Relaxed structures from a DFT study of butanal adsorbed on hydroxylated monoclinic HfO2(-111), with 2.3 terminal OH and 2.3 bridging OH per nm²

They can include metastable forms and reference structures, such as a clean host or a free molecule. Learned potentials proposed many of the starting structures, and made any amorphous part.

A slab (C4H20Hf36O79), relaxed in r2SCAN+rVV10 with the first 45 atoms held:
139
Lattice="11.8704 0 0 -4.9449 11.0328 0 0 0 32" pbc="T T F"
H 5.751 0.775 5.004
H 0.148 4.439 5
H 6.411 8.122 5.001
O 6.536 0.742 5.556
O 0.933 4.409 5.553
O 7.196 8.091 5.554
H 7.313 2.317 5.789
H 1.708 5.995 5.787
H -3.897 9.674 5.787
O 7.827 3.063 6.194
O 2.221 6.74 6.193
O -3.384 10.418 6.194
O 10.59 0.437 6.717
O 4.985 4.115 6.717
O -0.62 7.793 6.717
O 4.18 0.523 6.891
O -1.425 4.201 6.891
O 4.84 7.878 6.891
O 1.743 1.992 7.309
Hf 9.5 2.307 7.263
O 8.008 5.67 7.308
Hf 3.895 5.984 7.263
O 2.403 9.348 7.307
Hf -1.71 9.662 7.263
Hf 6.26 0.164 7.485
O 8.253 0.694 7.528
Hf 3.756 2.563 7.468
Hf 0.655 3.841 7.484
O 2.648 4.372 7.528
Hf -1.849 6.241 7.467
Hf 6.92 7.519 7.484
O -2.957 8.05 7.527
Hf 4.416 9.918 7.467
Hf 0.508 0.409 7.787
Hf 6.774 4.087 7.787
Hf 1.168 7.764 7.787
O 5.817 2.115 8.188
O 0.213 5.793 8.187
O 6.478 9.47 8.187
O -0.555 2.245 8.378
O 5.71 5.923 8.378
O 0.104 9.6 8.378
O 8.502 3.201 8.729
O 2.897 6.879 8.728
O -2.708 10.556 8.728
O 3.711 2.77 9.434
O -1.919 6.417 9.434
O 4.354 10.121 9.433
O 6.62 0.164 9.802
O 1.005 3.826 9.786
O 7.262 7.496 9.782
O 0.201 0.296 9.938
O 6.468 3.976 9.933
O 0.864 7.649 9.937
Hf 5.499 1.987 10.302
Hf -0.122 5.652 10.3
Hf 6.146 9.327 10.29
Hf 5.986 5.949 10.539
Hf 0.396 9.633 10.543
O 4.237 0.412 10.62
Hf -0.26 2.268 10.569
O -1.371 4.084 10.648
O 4.875 7.762 10.634
O 9.626 1.689 10.691
O 4.003 5.356 10.671
O -1.581 9.031 10.653
Hf -2.693 10.844 10.739
Hf 8.529 3.509 10.762
Hf 2.894 7.162 10.755
Hf 8.363 0.126 10.993
Hf 2.745 3.787 10.982
Hf -2.849 7.477 10.967
O 1.813 1.787 11.315
O 2.426 9.143 11.349
O 8.006 5.469 11.361
O 7.263 1.993 11.531
O 1.602 5.612 11.527
O -3.974 9.308 11.483
O 4.547 3.013 11.847
O -1.049 6.7 11.846
O 5.199 10.351 11.83
O -0.241 2.431 12.588
O 5.947 6.172 12.585
O 0.362 9.857 12.578
O 3.14 7.179 12.925
O -2.397 10.858 12.904
O -3.188 7.341 13.031
O 2.396 3.639 13.077
O 8.856 3.649 13.054
O 3.052 10.994 13.076
Hf 1.495 1.63 13.473
Hf 7.659 5.397 13.515
Hf 2.12 9.034 13.499
O 5.618 1.391 13.718
O 6.239 8.694 13.694
Hf 7.605 1.944 13.828
Hf 4.487 3.208 13.805
Hf 1.911 5.565 13.811
Hf -1.108 6.971 13.816
Hf -3.641 9.266 13.793
Hf 5.149 10.514 13.789
O -0.174 5.073 13.866
O 0.242 0.045 13.99
O 6.488 3.783 14.009
Hf 4.945 7.134 14.034
O 0.884 7.442 14.027
Hf -0.591 10.836 14.034
Hf -1.226 3.295 14.195
O 9.662 1.447 14.337
O 4 5.233 14.395
O -1.569 8.951 14.425
O 3.296 1.643 14.557
O 3.907 8.988 14.57
O -2.592 5.846 14.875
O 0.552 2.596 15.097
O 6.577 6.392 15.125
O 1.077 10.069 15.097
H 1.018 3.346 15.544
H 7.113 7.145 15.499
H 1.598 10.804 15.509
O 7.303 1.37 15.738
O 1.699 4.97 15.746
O 7.911 8.662 15.709
O 9.784 3.869 15.933
H 2.525 4.942 16.238
C 9.46 5.178 16.162
H 8.063 1.441 16.323
H -0.421 5.96 16.326
H -3.173 8.61 16.259
H 8.487 5.248 16.672
C -1.343 5.942 16.927
H -1.685 6.975 17.071
H -0.668 4.289 18.095
C -1.002 5.314 18.271
H 0.982 6.16 18.398
H -1.908 5.25 18.884
C 0.075 6.102 19.004
H -0.253 7.124 19.208
H 0.332 5.636 19.956

A slab (C4H20Hf36O79), relaxed in r2SCAN+rVV10 with the first 45 atoms held:
139
Lattice="11.8704 0 0 -4.9449 11.0328 0 0 0 32" pbc="T T F"
H 5.751 0.775 5.004
H 0.148 4.439 5
H 6.411 8.122 5.001
O 6.536 0.742 5.556
O 0.933 4.409 5.553
O 7.196 8.091 5.554
H 7.313 2.317 5.789
H 1.708 5.995 5.787
H -3.897 9.674 5.787
O 7.827 3.063 6.194
O 2.221 6.74 6.193
O -3.384 10.418 6.194
O 10.59 0.437 6.717
O 4.985 4.115 6.717
O -0.62 7.793 6.717
O 4.18 0.523 6.891
O -1.425 4.201 6.891
O 4.84 7.878 6.891
O 1.743 1.992 7.309
Hf 9.5 2.307 7.263
O 8.008 5.67 7.308
Hf 3.895 5.984 7.263
O 2.403 9.348 7.307
Hf -1.71 9.662 7.263
Hf 6.26 0.164 7.485
O 8.253 0.694 7.528
Hf 3.756 2.563 7.468
Hf 0.655 3.841 7.484
O 2.648 4.372 7.528
Hf -1.849 6.241 7.467
Hf 6.92 7.519 7.484
O -2.957 8.05 7.527
Hf 4.416 9.918 7.467
Hf 0.508 0.409 7.787
Hf 6.774 4.087 7.787
Hf 1.168 7.764 7.787
O 5.817 2.115 8.188
O 0.213 5.793 8.187
O 6.478 9.47 8.187
O -0.555 2.245 8.378
O 5.71 5.923 8.378
O 0.104 9.6 8.378
O 8.502 3.201 8.729
O 2.897 6.879 8.728
O -2.708 10.556 8.728
O 3.694 2.766 9.433
O -1.893 6.448 9.432
O 4.347 10.097 9.437
O 6.605 0.141 9.785
O 1.015 3.842 9.801
O 7.268 7.505 9.787
O 0.203 0.293 9.938
O 6.466 3.972 9.939
O 0.864 7.653 9.931
Hf 5.488 1.971 10.291
Hf -0.106 5.664 10.301
Hf 6.139 9.332 10.307
Hf -0.265 2.278 10.543
Hf 0.381 9.627 10.536
O 4.214 0.408 10.628
O -1.369 4.09 10.616
Hf 6.005 5.946 10.572
O 4.893 7.761 10.648
O 9.631 1.675 10.658
Hf 8.518 3.489 10.739
O 4.021 5.366 10.691
O -1.602 9.034 10.669
Hf 2.925 7.185 10.76
Hf -2.711 10.841 10.752
Hf 8.368 0.118 10.978
Hf 2.758 3.802 10.992
Hf -2.86 7.465 10.977
O 1.766 1.788 11.346
O 8.076 5.465 11.311
O 2.4 9.143 11.362
O 7.238 1.949 11.488
O 1.659 5.672 11.531
O -4.002 9.29 11.526
O 4.538 2.995 11.829
O -1.058 6.689 11.844
O 5.212 10.367 11.865
O -0.292 2.514 12.575
O 6.023 6.114 12.591
O 0.339 9.857 12.578
O 8.812 3.51 12.9
O -2.468 10.862 12.919
O 3.077 11.011 13.045
O 2.391 3.639 13.074
O -3.209 7.316 13.071
O 3.251 7.326 13.067
Hf 1.455 1.679 13.495
Hf 7.759 5.311 13.47
Hf 2.046 9.076 13.506
O 5.579 1.342 13.693
O 0.015 5.071 13.72
Hf 7.57 1.915 13.788
Hf 4.488 3.161 13.788
Hf 2.003 5.621 13.821
Hf -1.119 6.887 13.802
Hf -3.691 9.244 13.799
O 6.098 8.748 13.866
Hf 5.148 10.629 13.853
O 0.22 0.087 14.017
Hf -1.252 3.487 14.029
O 6.507 3.723 13.988
O 0.88 7.46 14.01
Hf -0.664 10.819 14.029
Hf 5.047 6.978 14.212
O 4.058 5.124 14.332
O 9.64 1.604 14.407
O -1.601 8.915 14.381
O 3.242 1.635 14.569
O -2.31 5.324 14.555
O 3.639 9.481 14.891
O 0.411 2.712 15.1
O 6.821 6.267 15.099
O 0.958 10.079 15.122
H 0.933 3.448 15.509
H 7.292 7.016 15.544
H 1.499 10.83 15.492
O 7.257 1.307 15.707
O 1.706 5.062 15.739
O 7.993 8.62 15.729
O 4.246 7.542 15.975
H 10.167 0.139 16.236
H -3.05 8.596 16.216
C 3.6 8.729 16.153
H 8.042 1.254 16.258
H 2.48 5.109 16.309
H 6.119 9.617 16.321
H 2.531 8.553 16.351
C 5.469 10.303 16.871
C 4.183 9.591 17.266
H 3.426 10.312 17.59
H 0.213 0.364 17.708
H 4.369 8.92 18.11
C 6.259 10.85 18.052
H 10.598 0.496 18.657
H 6.594 10.034 18.695

A slab (C4H20Hf36O79), relaxed in r2SCAN+rVV10 with the first 45 atoms held:
139
Lattice="11.8704 0 0 -4.9449 11.0328 0 0 0 32" pbc="T T F"
H 5.751 0.775 5.004
H 0.148 4.439 5
H 6.411 8.122 5.001
O 6.536 0.742 5.556
O 0.933 4.409 5.553
O 7.196 8.091 5.554
H 7.313 2.317 5.789
H 1.708 5.995 5.787
H -3.897 9.674 5.787
O 7.827 3.063 6.194
O 2.221 6.74 6.193
O -3.384 10.418 6.194
O 10.59 0.437 6.717
O 4.985 4.115 6.717
O -0.62 7.793 6.717
O 4.18 0.523 6.891
O -1.425 4.201 6.891
O 4.84 7.878 6.891
O 1.743 1.992 7.309
Hf 9.5 2.307 7.263
O 8.008 5.67 7.308
Hf 3.895 5.984 7.263
O 2.403 9.348 7.307
Hf -1.71 9.662 7.263
Hf 6.26 0.164 7.485
O 8.253 0.694 7.528
Hf 3.756 2.563 7.468
Hf 0.655 3.841 7.484
O 2.648 4.372 7.528
Hf -1.849 6.241 7.467
Hf 6.92 7.519 7.484
O -2.957 8.05 7.527
Hf 4.416 9.918 7.467
Hf 0.508 0.409 7.787
Hf 6.774 4.087 7.787
Hf 1.168 7.764 7.787
O 5.817 2.115 8.188
O 0.213 5.793 8.187
O 6.478 9.47 8.187
O -0.555 2.245 8.378
O 5.71 5.923 8.378
O 0.104 9.6 8.378
O 8.502 3.201 8.729
O 2.897 6.879 8.728
O -2.708 10.556 8.728
O 3.697 2.773 9.44
O -1.902 6.444 9.434
O 4.359 10.126 9.433
O 6.61 0.154 9.791
O 1.016 3.826 9.797
O 7.274 7.504 9.782
O 0.205 0.301 9.938
O 6.471 3.978 9.943
O 0.866 7.651 9.941
Hf 5.475 1.989 10.318
Hf -0.106 5.651 10.297
Hf 6.15 9.332 10.293
Hf -0.264 2.281 10.546
Hf 5.998 5.955 10.544
Hf 0.393 9.635 10.54
O 4.22 0.41 10.616
O -1.379 4.092 10.61
O 4.881 7.771 10.606
O 9.625 1.683 10.677
Hf 8.514 3.497 10.749
O 4.024 5.359 10.691
O -1.585 9.035 10.676
Hf 2.906 7.172 10.75
Hf -2.702 10.849 10.75
Hf 8.359 0.119 10.98
Hf 2.776 3.784 11.018
Hf -2.848 7.474 10.98
O 2.43 9.154 11.347
O 1.766 1.791 11.364
O 8.039 5.475 11.35
O 7.237 1.952 11.514
O 1.636 5.624 11.52
O -3.98 9.302 11.5
O -1.053 6.68 11.849
O 5.206 10.36 11.848
O 4.54 2.978 11.884
O -0.287 2.541 12.579
O 6 6.25 12.567
O 0.386 9.895 12.572
O 8.82 3.531 12.912
O 3.191 7.229 12.914
O -2.418 10.861 12.908
O 2.422 3.65 13.122
O -3.174 7.346 13.081
O 3.078 11.018 13.084
Hf 1.464 1.675 13.512
Hf 7.738 5.369 13.497
Hf 2.131 9.041 13.503
O 5.595 1.393 13.801
Hf 7.581 1.942 13.772
O -0.012 5.076 13.762
Hf 1.984 5.617 13.8
Hf -1.112 6.891 13.811
O 6.255 8.761 13.752
Hf -3.625 9.283 13.802
Hf 5.15 10.573 13.809
Hf 4.474 3.221 13.92
O 6.518 3.785 13.932
O 0.235 0.098 14.012
Hf -1.26 3.472 14.041
Hf 5.002 7.156 14.026
O 0.9 7.458 14.009
Hf -0.612 10.818 14.023
O 9.647 1.574 14.416
O 4.048 5.291 14.372
O -1.546 8.927 14.419
O 3.23 1.604 14.576
O -2.349 5.348 14.578
O 3.919 9.032 14.578
O 0.413 2.713 15.108
O 6.676 6.392 15.095
O 1.073 10.066 15.11
H 0.937 3.464 15.495
H 7.195 7.139 15.494
H 1.607 10.807 15.483
O 1.731 5.002 15.732
O 7.973 8.686 15.736
O 7.33 1.393 15.755
O 4.971 3.24 16.139
H 8.177 1.357 16.211
H 2.547 4.939 16.236
H -3.087 8.635 16.249
H 7.485 4.121 16.535
H 5.011 1.294 16.663
C 5.277 2.335 16.903
C 7.706 4.227 17.597
H 8.091 5.237 17.75
H 8.497 3.519 17.863
C 5.877 2.589 18.238
H 5.691 4.724 18.157
H 6.614 1.802 18.425
C 6.452 3.987 18.428
H 5.062 2.392 18.953
H 6.668 4.13 19.489

A slab (C4H20Hf36O79), relaxed in r2SCAN+rVV10 with the first 45 atoms held:
139
Lattice="11.8704 0 0 -4.9449 11.0328 0 0 0 32" pbc="T T F"
H 5.751 0.775 5.004
H 0.148 4.439 5
H 6.411 8.122 5.001
O 6.536 0.742 5.556
O 0.933 4.409 5.553
O 7.196 8.091 5.554
H 7.313 2.317 5.789
H 1.708 5.995 5.787
H -3.897 9.674 5.787
O 7.827 3.063 6.194
O 2.221 6.74 6.193
O -3.384 10.418 6.194
O 10.59 0.437 6.717
O 4.985 4.115 6.717
O -0.62 7.793 6.717
O 4.18 0.523 6.891
O -1.425 4.201 6.891
O 4.84 7.878 6.891
O 1.743 1.992 7.309
Hf 9.5 2.307 7.263
O 8.008 5.67 7.308
Hf 3.895 5.984 7.263
O 2.403 9.348 7.307
Hf -1.71 9.662 7.263
Hf 6.26 0.164 7.485
O 8.253 0.694 7.528
Hf 3.756 2.563 7.468
Hf 0.655 3.841 7.484
O 2.648 4.372 7.528
Hf -1.849 6.241 7.467
Hf 6.92 7.519 7.484
O -2.957 8.05 7.527
Hf 4.416 9.918 7.467
Hf 0.508 0.409 7.787
Hf 6.774 4.087 7.787
Hf 1.168 7.764 7.787
O 5.817 2.115 8.188
O 0.213 5.793 8.187
O 6.478 9.47 8.187
O -0.555 2.245 8.378
O 5.71 5.923 8.378
O 0.104 9.6 8.378
O 8.502 3.201 8.729
O 2.897 6.879 8.728
O -2.708 10.556 8.728
O 3.701 2.773 9.431
O -1.917 6.448 9.442
O 4.366 10.116 9.435
O 6.615 0.154 9.787
O 1.004 3.835 9.786
O 7.279 7.503 9.797
O 0.206 0.284 9.948
O 6.466 3.98 9.936
O 0.872 7.658 9.942
Hf 5.491 1.983 10.295
Hf -0.136 5.673 10.323
Hf 6.163 9.322 10.299
Hf -0.265 2.278 10.54
Hf 5.996 5.96 10.536
Hf 0.394 9.634 10.543
O 4.223 0.416 10.61
O -1.378 4.086 10.611
O 4.883 7.769 10.629
O 9.628 1.682 10.669
O 4.008 5.364 10.671
O -1.581 9.034 10.684
Hf -2.695 10.838 10.75
Hf 8.518 3.501 10.751
Hf 2.901 7.171 10.755
Hf 8.368 0.124 10.976
Hf 2.742 3.801 10.972
Hf -2.817 7.442 11.038
O 1.772 1.8 11.327
O 8.014 5.475 11.36
O 2.444 9.157 11.351
O 7.243 1.965 11.501
O 1.612 5.63 11.534
O -3.958 9.269 11.54
O 4.526 3.009 11.838
O 5.215 10.36 11.843
O -1.048 6.682 11.876
O -0.283 2.499 12.579
O 5.958 6.185 12.582
O 0.394 9.901 12.567
O 8.836 3.554 12.906
O 3.179 7.202 12.924
O -2.414 10.913 12.896
O 8.037 0 13.078
O 2.387 3.66 13.074
O -3.141 7.253 13.188
Hf 1.482 1.667 13.479
Hf 7.671 5.342 13.505
Hf 2.153 9.075 13.498
O 5.611 1.425 13.709
O 6.249 8.729 13.727
Hf 7.596 1.954 13.797
Hf 4.471 3.228 13.794
Hf 1.933 5.592 13.805
Hf -3.629 9.284 13.809
Hf 5.163 10.556 13.803
O -0.155 5.105 13.868
Hf -1.031 7.072 13.948
O 0.248 0.074 14.014
O 6.468 3.778 13.962
Hf 4.98 7.146 14.034
O 0.952 7.49 14.04
Hf -0.59 10.879 14.011
Hf -1.248 3.376 14.094
O 9.662 1.53 14.422
O 4.013 5.251 14.4
O -1.544 9.053 14.368
O 3.273 1.68 14.559
O 3.928 9.028 14.574
O 9.152 4.778 14.982
O 0.471 2.656 15.088
O 6.654 6.401 15.097
O 1.083 10.111 15.076
H 0.99 3.407 15.488
H 7.171 7.189 15.451
H 1.591 10.854 15.493
O 7.288 1.396 15.725
O 1.706 4.945 15.726
O 7.989 8.628 15.709
O -1.704 6.657 15.784
H -3.053 8.361 16.13
H 2.521 4.907 16.233
C -2.372 5.523 16.174
H 8.071 1.359 16.28
H -0.594 4.404 16.547
H 8.553 5.787 16.669
C -1.528 4.642 17.074
H 9.797 3.711 17.273
H -0.627 6.253 18.147
C -1.151 5.324 18.383
H 0.643 4.168 18.733
H -2.065 5.603 18.92
C -0.278 4.435 19.257
H -0.792 3.507 19.518
H -0.003 4.936 20.186
